Relaxed structures: Pm-3n W(111) on Pbam Y4C5(100)

2 cells of W(111) on 2 of Y4C5(100), with [10-1] along [001]; the film is strained by +2.8% and −3.2% in the plane and +0.4% along its normal. The learned potential PET-MAD placed the film on the substrate, for up to three pairs of terminations. DFT then relaxed up to 6 Å on each side of the interface, with the rest of the substrate held and the rest of the film rigid, and the same atoms of each slab alone.

The interface (40 C, 64 W and 32 Y atoms), relaxed in r2SCAN+rVV10:
136
Lattice="7.3226 0 0 0 11.9391 0 0 0 38.4" pbc="T T F"
Y 1.835 5.549 6.994
Y 5.496 5.549 6.994
C 1.835 3.21 7.58
C 5.496 3.21 7.58
Y 0.009 8.398 7.963
Y 3.67 8.398 7.963
C 1.832 2.118 8.23
C 5.494 2.118 8.23
C 0.003 6.013 8.494
C 3.665 6.013 8.494
Y 0.002 3.612 9.26
Y 3.663 3.612 9.26
C 1.828 10.061 9.399
C 5.489 10.061 9.399
C 1.84 8.735 9.488
C 5.501 8.735 9.488
Y 1.828 0.486 10.173
Y 5.49 0.486 10.173
Y 1.836 6.481 10.212
Y 5.497 6.481 10.212
C 1.833 2.826 10.937
C 5.494 2.826 10.937
C 1.828 4.129 11.167
C 5.489 4.129 11.167
Y 0.002 9.605 11.153
Y 3.663 9.605 11.153
C 3.66 0.016 11.834
C 7.321 0.016 11.834
Y 0 2.34 12.548
Y 3.661 2.34 12.548
C 1.831 7.83 12.486
C 5.492 7.83 12.486
C 1.831 9.13 12.755
C 5.492 9.13 12.755
Y 1.831 11.431 13.449
Y 5.492 11.431 13.449
Y 1.831 5.461 13.519
Y 5.492 5.461 13.519
C 1.831 3.161 14.214
C 5.492 3.161 14.214
C 5.486 1.849 14.425
C 1.808 1.876 14.53
Y 0.02 8.316 14.476
Y 3.62 8.393 14.498
C 0.01 6.002 15.077
C 3.657 6 15.139
C 1.773 10.008 15.591
C 5.491 10.09 15.625
Y 3.663 3.631 15.738
Y 7.312 3.67 15.87
C 5.482 8.891 16.123
C 1.76 8.953 16.373
Y 5.426 6.49 16.618
Y 1.729 0.397 16.704
Y 5.398 0.551 16.799
Y 1.99 6.468 17.083
C 1.704 2.716 17.411
C 1.865 4.014 17.414
C 5.632 2.864 17.71
C 5.884 4.103 18.143
Y 7.028 9.396 18.073
C 7.199 11.668 18.146
C 3.522 0.036 18.297
C 4.229 7.177 18.629
Y 3.119 9.524 18.597
Y 3.518 2.908 18.93
C 1.359 7.453 19.429
Y 6.341 6.041 19.52
C 4.855 8.05 19.507
Y 1.516 0.481 19.803
Y 5.468 11.811 19.863
C 1.112 8.684 20.028
W 6.313 3.106 20.209
W 3.331 6.773 20.627
W 5.267 8.923 21.287
W 4.447 4.319 21.524
W 0.808 10.027 21.503
W 1.705 3.09 21.61
W 0.742 7.183 21.579
W 3.993 1.465 21.662
W 3.394 10.758 22.115
W 7.117 4.73 22.167
W 6.165 2.182 22.84
W 5.296 6.805 22.807
W 2.552 5.275 22.934
W 2.614 8.197 22.901
W 6.221 11.252 22.904
W 1.541 0.834 22.965
W 7.124 8.758 23.628
W 3.44 2.799 23.738
W 5.307 4.795 24.348
W 4.401 9.252 24.339
W 4.332 0.241 24.351
W 0.631 3.242 24.384
W 0.671 6.237 24.368
W 1.618 10.729 24.359
W 7.085 0.758 25.103
W 3.462 6.735 25.075
W 2.522 1.241 25.837
W 5.278 2.755 25.823
W 2.51 4.237 25.834
W 6.18 7.232 25.82
W 1.633 8.701 25.821
W 6.204 10.203 25.821
W 7.1 4.724 26.554
W 3.438 10.693 26.554
W 5.254 0.729 27.298
W 0.689 2.222 27.293
W 4.348 5.204 27.303
W 1.592 6.698 27.298
W 4.35 8.192 27.293
W 0.686 11.173 27.303
W 3.437 2.711 28.02
W 7.099 8.68 28.02
W 2.571 0.199 28.726
W 1.596 4.651 28.728
W 6.233 6.169 28.726
W 5.258 10.621 28.728
W 6.182 3.253 28.755
W 2.521 9.222 28.755
W 7.103 0.718 29.393
W 3.441 6.688 29.393
W 4.382 1.267 30.209
W 1.661 2.626 30.247
W 4.263 4.191 30.217
W 0.721 7.236 30.209
W 5.323 8.595 30.247
W 0.601 10.16 30.217
W 7.146 4.617 30.954
W 3.485 10.586 30.954
W 1.543 0.376 31.449
W 5.205 6.346 31.449
W 6.482 2.125 31.486
W 2.352 5.42 31.47
W 2.821 8.095 31.486
W 6.013 11.389 31.47

The slab of Pbam Y4C5(100) alone (40 C and 32 Y atoms), relaxed in r2SCAN+rVV10:
72
Lattice="7.3226 0 0 0 11.9391 0 0 0 26.88" pbc="T T F"
Y 1.835 5.549 6.948
Y 5.496 5.549 6.948
C 1.835 3.21 7.534
C 5.496 3.21 7.534
Y 0.009 8.398 7.916
Y 3.67 8.398 7.916
C 1.832 2.118 8.184
C 5.494 2.118 8.184
C 0.003 6.013 8.448
C 3.665 6.013 8.448
Y 0.002 3.612 9.214
Y 3.663 3.612 9.214
C 1.84 8.735 9.442
C 5.501 8.735 9.442
C 1.828 10.061 9.353
C 5.489 10.061 9.353
Y 1.828 0.486 10.127
Y 5.49 0.486 10.127
Y 1.836 6.481 10.166
Y 5.497 6.481 10.166
C 1.833 2.826 10.89
C 5.494 2.826 10.89
C 1.828 4.129 11.12
C 5.489 4.129 11.12
Y 0.002 9.605 11.106
Y 3.663 9.605 11.106
C 3.66 0.016 11.787
C 7.321 0.016 11.787
C 1.831 7.83 12.44
C 5.492 7.83 12.44
Y 0 2.34 12.501
Y 3.661 2.34 12.501
C 1.831 9.13 12.708
C 5.492 9.13 12.708
Y 1.831 11.431 13.403
Y 5.492 11.431 13.403
Y 1.831 5.461 13.473
Y 5.492 5.461 13.473
C 1.831 3.161 14.167
C 5.492 3.161 14.167
Y 0 8.297 14.404
Y 3.661 8.297 14.404
C 1.831 1.9 14.555
C 5.492 1.9 14.555
C 0 6.003 15.073
C 3.662 6.003 15.073
Y 0 3.653 15.808
Y 3.662 3.653 15.808
C 1.831 10.16 15.818
C 5.493 10.16 15.818
C 1.831 8.843 15.958
C 5.492 8.843 15.958
Y 1.831 6.484 16.744
Y 5.492 6.484 16.744
Y 1.831 0.518 16.758
Y 5.492 0.518 16.758
C 1.831 2.824 17.516
C 5.492 2.824 17.516
C 1.831 4.145 17.527
C 5.492 4.145 17.527
Y 0 9.58 17.695
Y 3.661 9.58 17.695
C 0 0.067 18.508
C 3.662 0.067 18.508
C 1.831 8.066 18.723
C 5.492 8.066 18.723
Y 0 2.382 19.003
Y 3.662 2.382 19.003
C 1.831 9.149 19.389
C 5.492 9.149 19.389
Y 1.831 11.456 19.954
Y 5.492 11.456 19.954

The strained slab of Pm-3n W(111) alone (64 W atoms), relaxed in r2SCAN+rVV10:
64
Lattice="7.3226 0 0 0 11.9391 0 0 0 24" pbc="T T F"
W 7.155 0.833 6.733
W 3.494 6.803 6.733
W 1.697 3.08 7.31
W 4.545 4.218 7.338
W 5.358 9.049 7.31
W 0.883 10.187 7.338
W 4.155 1.378 7.391
W 0.494 7.348 7.391
W 7.101 4.819 7.926
W 3.439 10.788 7.926
W 1.599 0.884 8.592
W 6.209 2.273 8.598
W 2.603 5.26 8.633
W 5.26 6.854 8.592
W 2.548 8.242 8.598
W 6.264 11.23 8.632
W 3.48 2.795 9.461
W 7.141 8.765 9.461
W 4.4 0.289 10.123
W 0.71 3.285 10.127
W 5.333 4.805 10.124
W 0.739 6.259 10.123
W 4.371 9.254 10.127
W 1.672 10.774 10.124
W 7.136 0.789 10.857
W 3.474 6.759 10.857
W 2.542 1.276 11.594
W 5.318 2.762 11.58
W 2.567 4.259 11.578
W 6.203 7.245 11.594
W 1.657 8.731 11.58
W 6.228 10.228 11.578
W 7.131 4.75 12.311
W 3.47 10.719 12.311
W 0.721 2.248 13.05
W 4.382 8.218 13.05
W 5.285 0.755 13.055
W 4.38 5.23 13.06
W 1.624 6.724 13.055
W 0.718 11.199 13.06
W 3.469 2.737 13.777
W 7.131 8.706 13.777
W 2.603 0.225 14.483
W 6.214 3.279 14.512
W 1.628 4.677 14.485
W 6.264 6.195 14.483
W 2.553 9.248 14.512
W 5.29 10.647 14.485
W 7.134 0.744 15.15
W 3.473 6.714 15.15
W 4.414 1.293 15.966
W 1.693 2.652 16.004
W 4.295 4.217 15.974
W 0.753 7.262 15.966
W 5.355 8.621 16.004
W 0.633 10.186 15.974
W 7.178 4.643 16.711
W 3.517 10.612 16.711
W 1.575 0.402 17.206
W 6.514 2.151 17.243
W 2.384 5.446 17.227
W 5.237 6.372 17.206
W 2.853 8.121 17.243
W 6.045 11.415 17.227

The interface (40 C, 64 W and 32 Y atoms), relaxed in r2SCAN+rVV10:
136
Lattice="7.3226 0 0 0 11.9391 0 0 0 38.4" pbc="T T F"
Y 1.835 5.549 6.673
Y 5.496 5.549 6.673
C 1.835 3.21 7.259
C 5.496 3.21 7.259
Y 0.009 8.398 7.641
Y 3.67 8.398 7.641
C 1.832 2.118 7.908
C 5.494 2.118 7.908
C 0.003 6.013 8.173
C 3.665 6.013 8.173
Y 0.002 3.612 8.938
Y 3.663 3.612 8.938
C 1.828 10.061 9.078
C 5.489 10.061 9.078
C 1.84 8.735 9.166
C 5.501 8.735 9.166
Y 1.828 0.486 9.852
Y 5.49 0.486 9.852
Y 1.836 6.481 9.89
Y 5.497 6.481 9.89
C 1.833 2.826 10.615
C 5.494 2.826 10.615
C 1.828 4.129 10.845
C 5.489 4.129 10.845
Y 0.002 9.605 10.831
Y 3.663 9.605 10.831
C 3.66 0.016 11.512
C 7.321 0.016 11.512
Y 0 2.34 12.226
Y 3.661 2.34 12.226
C 1.831 7.83 12.165
C 5.492 7.83 12.165
C 1.831 9.13 12.433
C 5.492 9.13 12.433
Y 1.831 11.431 13.128
Y 5.492 11.431 13.128
Y 1.831 5.461 13.198
Y 5.492 5.461 13.198
C 1.831 3.161 13.892
C 5.492 3.161 13.892
Y 3.659 8.301 14.128
Y 7.322 8.284 14.135
C 1.827 1.875 14.189
C 5.499 1.876 14.202
C 0.01 6.013 14.845
C 3.652 6.001 14.84
C 1.831 10.042 15.339
C 5.499 10.026 15.335
Y 7.318 3.629 15.495
Y 3.661 3.677 15.455
C 1.829 8.813 15.806
C 5.493 8.812 15.821
Y 1.856 0.474 16.376
Y 5.545 0.46 16.429
Y 5.491 6.417 16.557
Y 1.822 6.459 16.596
C 5.582 2.741 17.121
C 1.728 2.757 17.148
C 1.822 4.061 17.21
C 5.492 4.052 17.192
Y 3.624 9.386 17.558
Y 0.06 9.508 17.565
C 3.715 11.725 17.822
C 0.06 11.873 17.914
Y 3.679 2.794 18.628
C 5.43 7.77 18.737
C 1.772 7.937 18.863
Y 7.25 2.555 18.972
C 5.482 9.044 19.087
Y 2.042 11.861 19.46
C 1.525 9.066 19.595
Y 5.555 11.371 19.552
W 1.485 7.386 20.981
W 5.838 8.393 21.067
W 4.923 1.614 21.345
W 2.164 2.367 21.342
W 4.593 4.204 21.331
W 0.874 10.082 21.319
W 3.941 6.712 21.812
W 0.167 0.745 21.858
W 2.107 4.666 22.482
W 6.85 6.206 22.476
W 3.076 9.237 22.536
W 3.064 0.208 22.607
W 6.773 3.319 22.551
W 5.766 10.581 22.598
W 0.324 8.629 23.324
W 3.983 2.769 23.444
W 4.914 5.296 23.995
W 2.161 6.686 23.994
W 4.876 8.187 24.003
W 1.194 11.193 24.041
W 5.793 0.707 24.069
W 1.196 2.247 24.063
W 0.32 4.754 24.745
W 3.948 10.696 24.759
W 3.044 1.262 25.504
W 5.824 2.753 25.512
W 3.061 4.28 25.488
W 6.716 7.234 25.484
W 2.165 8.709 25.496
W 6.705 10.199 25.495
W 0.306 0.767 26.225
W 3.978 6.755 26.227
W 4.876 0.291 26.966
W 1.216 3.279 26.953
W 5.787 4.776 26.959
W 1.215 6.261 26.966
W 4.878 9.248 26.953
W 2.125 10.745 26.959
W 3.971 2.787 27.676
W 0.309 8.757 27.676
W 2.142 0.836 28.405
W 6.72 2.267 28.415
W 3.085 5.295 28.386
W 5.803 6.806 28.405
W 3.059 8.236 28.415
W 6.746 11.265 28.386
W 0.302 4.775 29.085
W 3.963 10.745 29.085
W 4.834 1.288 29.9
W 2.19 2.877 29.928
W 4.896 4.261 29.906
W 1.173 7.258 29.9
W 5.851 8.846 29.928
W 1.235 10.231 29.906
W 0.333 0.852 30.614
W 3.994 6.821 30.614
W 2.928 0.197 31.208
W 6.939 3.418 31.191
W 2.116 5.049 31.228
W 6.589 6.166 31.208
W 3.277 9.388 31.191
W 5.777 11.018 31.228
W 3.964 2.826 31.776
W 0.303 8.796 31.776

The strained slab of Pm-3n W(111) alone (64 W atoms), relaxed in r2SCAN+rVV10:
64
Lattice="7.3226 0 0 0 11.9391 0 0 0 24" pbc="T T F"
W 5.084 1.421 6.79
W 2.234 2.375 6.754
W 4.534 4.149 6.771
W 1.421 7.4 6.793
W 5.88 8.34 6.764
W 0.873 10.136 6.778
W 0.281 0.687 7.334
W 3.936 6.641 7.332
W 3.13 0.22 8.003
W 6.672 3.273 8.012
W 2.078 4.615 7.985
W 6.791 6.187 8.003
W 3.009 9.243 8.01
W 5.743 10.587 7.982
W 0.293 8.673 8.849
W 3.955 2.703 8.851
W 5.817 0.682 9.512
W 1.168 2.221 9.495
W 4.893 5.232 9.491
W 2.154 6.651 9.513
W 4.828 8.187 9.491
W 1.232 11.202 9.493
W 0.297 4.724 10.223
W 3.959 10.692 10.219
W 3.03 1.246 10.958
W 5.812 2.727 10.964
W 3.036 4.237 10.957
W 6.69 7.216 10.958
W 2.15 8.698 10.963
W 6.697 10.206 10.957
W 0.301 0.754 11.693
W 3.962 6.724 11.693
W 4.86 0.267 12.433
W 1.2 3.254 12.42
W 5.771 4.752 12.426
W 1.198 6.237 12.433
W 4.862 9.224 12.42
W 2.109 10.722 12.426
W 3.954 2.763 13.143
W 0.293 8.732 13.143
W 2.126 0.812 13.871
W 6.704 2.243 13.882
W 3.069 5.271 13.853
W 5.787 6.782 13.871
W 3.043 8.212 13.882
W 6.73 11.241 13.853
W 0.286 4.751 14.551
W 3.947 10.72 14.551
W 4.818 1.264 15.367
W 2.174 2.853 15.395
W 4.88 4.237 15.372
W 1.157 7.234 15.367
W 5.835 8.822 15.395
W 1.219 10.207 15.372
W 0.316 0.828 16.081
W 3.978 6.797 16.081
W 2.912 0.173 16.675
W 6.922 3.394 16.658
W 2.099 5.025 16.695
W 6.573 6.142 16.675
W 3.261 9.364 16.658
W 5.761 10.994 16.695
W 3.948 2.802 17.243
W 0.287 8.772 17.243
